Relaxed structures: Fm-3m PtIn2(111) on Pnma InSbS3(001)

4 cells of PtIn2(111) on 2 of InSbS3(001), with [1-21] along [010]; the film is strained by +3.1% and −2.1% in the plane and −0.2% along its normal. The learned potential PET-MAD placed the film on the substrate, for up to three pairs of terminations. DFT then relaxed up to 6 Å on each side of the interface, with the rest of the substrate held and the rest of the film rigid, and the same atoms of each slab alone.

The interface (44 In, 16 Pt, 36 S and 12 Sb atoms), relaxed in r2SCAN+rVV10:
108
Lattice="7.6539 0 0 0 9.3148 0 0 0 48" pbc="T T F"
S 2.871 7.647 7.396
S 6.698 7.647 7.396
Sb 0.962 9.114 8.327
Sb 4.789 9.114 8.327
S 0.959 4.524 8.521
S 4.786 4.524 8.521
In 2.874 5.961 9.408
In 6.701 5.961 9.408
S 2.869 1.451 9.963
S 6.696 1.451 9.963
S 0.961 7.773 10.385
S 4.788 7.773 10.385
In 0.961 3.293 10.743
In 4.788 3.293 10.743
S 2.876 4.712 11.681
S 6.703 4.712 11.681
Sb 2.871 0.223 12.149
Sb 6.698 0.223 12.149
S 0.957 1.771 12.887
S 4.784 1.771 12.887
S 0.957 6.428 14.045
S 4.784 6.428 14.045
Sb 2.87 4.899 14.827
Sb 6.697 4.899 14.827
S 2.87 0.031 15.241
S 6.697 0.031 15.241
In 0.957 7.915 16.198
In 4.784 7.915 16.198
S 0.957 3.176 16.576
S 4.784 3.176 16.576
S 2.87 6.138 17.023
S 6.697 6.138 17.023
In 2.87 1.4 17.401
In 6.697 1.4 17.401
S 0.957 9.284 18.357
S 4.784 9.284 18.357
Sb 0.957 4.416 18.771
Sb 4.784 4.416 18.771
S 2.87 2.887 19.553
S 6.697 2.887 19.553
S 2.87 7.544 20.711
S 6.697 7.544 20.711
Sb 0.957 9.088 21.418
Sb 4.798 9.146 21.482
S 0.94 4.606 21.922
S 4.774 4.611 21.92
In 2.861 6.012 22.838
In 6.679 6.018 22.841
S 6.666 1.631 22.997
S 2.913 1.459 23.169
S 0.964 7.812 23.668
S 4.811 7.816 23.67
In 4.785 3.23 24.099
In 0.949 3.251 24.083
S 2.866 4.739 25.068
S 6.685 4.678 25.127
Sb 6.673 0.022 25.175
Sb 2.805 9.307 25.256
S 0.969 1.602 26.033
S 4.815 1.563 26.162
In 2.595 6.184 27.846
In 6.506 4.097 27.895
In 6.514 8.381 27.975
In 2.521 1.628 28.396
Pt 5.2 1.681 28.61
Pt 1.424 8.509 28.811
Pt 5.132 6.248 28.862
Pt 1.33 3.961 28.955
In 7.636 1.559 29.731
In 3.953 3.973 29.713
In 4.002 8.58 29.679
In 0.114 6.264 29.753
In 5.118 1.605 31.48
In 5.139 6.248 31.602
In 1.316 8.574 31.564
In 1.316 3.905 31.652
Pt 3.895 8.59 32.427
Pt 0.045 1.576 32.456
Pt 3.907 3.909 32.454
Pt 0.065 6.244 32.475
In 2.647 1.583 33.364
In 6.474 3.912 33.364
In 2.647 6.24 33.364
In 6.474 8.569 33.364
In 0.026 1.583 35.21
In 3.853 3.912 35.21
In 0.026 6.24 35.21
In 3.853 8.569 35.21
Pt 2.613 1.583 36.126
Pt 6.44 3.912 36.126
Pt 2.613 6.241 36.126
Pt 6.44 8.57 36.126
In 5.2 1.585 37.035
In 1.373 3.914 37.035
In 5.2 6.242 37.035
In 1.373 8.571 37.035
In 2.585 1.584 38.878
In 6.412 3.913 38.878
In 2.585 6.242 38.878
In 6.412 8.57 38.878
Pt 5.161 1.583 39.792
Pt 1.334 3.912 39.792
Pt 5.161 6.24 39.792
Pt 1.334 8.569 39.792
In 0.085 1.583 40.618
In 3.912 3.912 40.618
In 0.085 6.241 40.618
In 3.912 8.57 40.618

The strained slab of Fm-3m PtIn2(111) alone (32 In and 16 Pt atoms), relaxed in r2SCAN+rVV10:
48
Lattice="7.6539 0 0 0 9.3148 0 0 0 25.92" pbc="T T F"
In 2.621 1.585 6.633
In 6.448 3.913 6.633
In 2.621 6.242 6.633
In 6.448 8.571 6.633
Pt 5.191 1.585 7.489
Pt 1.364 3.913 7.489
Pt 5.191 6.242 7.489
Pt 1.364 8.571 7.489
In 0.115 1.585 8.365
In 3.942 3.914 8.365
In 0.115 6.242 8.365
In 3.942 8.571 8.365
In 5.157 1.588 10.239
In 1.33 3.916 10.239
In 5.157 6.245 10.239
In 1.33 8.574 10.239
Pt 0.084 1.588 11.114
Pt 3.911 3.917 11.114
Pt 0.084 6.245 11.114
Pt 3.911 8.574 11.114
In 2.667 1.588 12.028
In 6.494 3.917 12.028
In 2.667 6.246 12.028
In 6.494 8.575 12.028
In 0.046 1.589 13.874
In 3.873 3.917 13.874
In 0.046 6.246 13.874
In 3.873 8.575 13.874
Pt 2.633 1.589 14.79
Pt 6.46 3.918 14.79
Pt 2.633 6.246 14.79
Pt 6.46 8.575 14.79
In 5.22 1.591 15.699
In 1.393 3.919 15.699
In 5.22 6.248 15.699
In 1.393 8.577 15.699
In 2.606 1.59 17.542
In 6.433 3.918 17.542
In 2.606 6.247 17.542
In 6.433 8.576 17.542
Pt 5.181 1.588 18.456
Pt 1.354 3.917 18.456
Pt 5.181 6.246 18.456
Pt 1.354 8.575 18.456
In 0.105 1.589 19.283
In 3.932 3.918 19.283
In 0.105 6.246 19.283
In 3.932 8.575 19.283
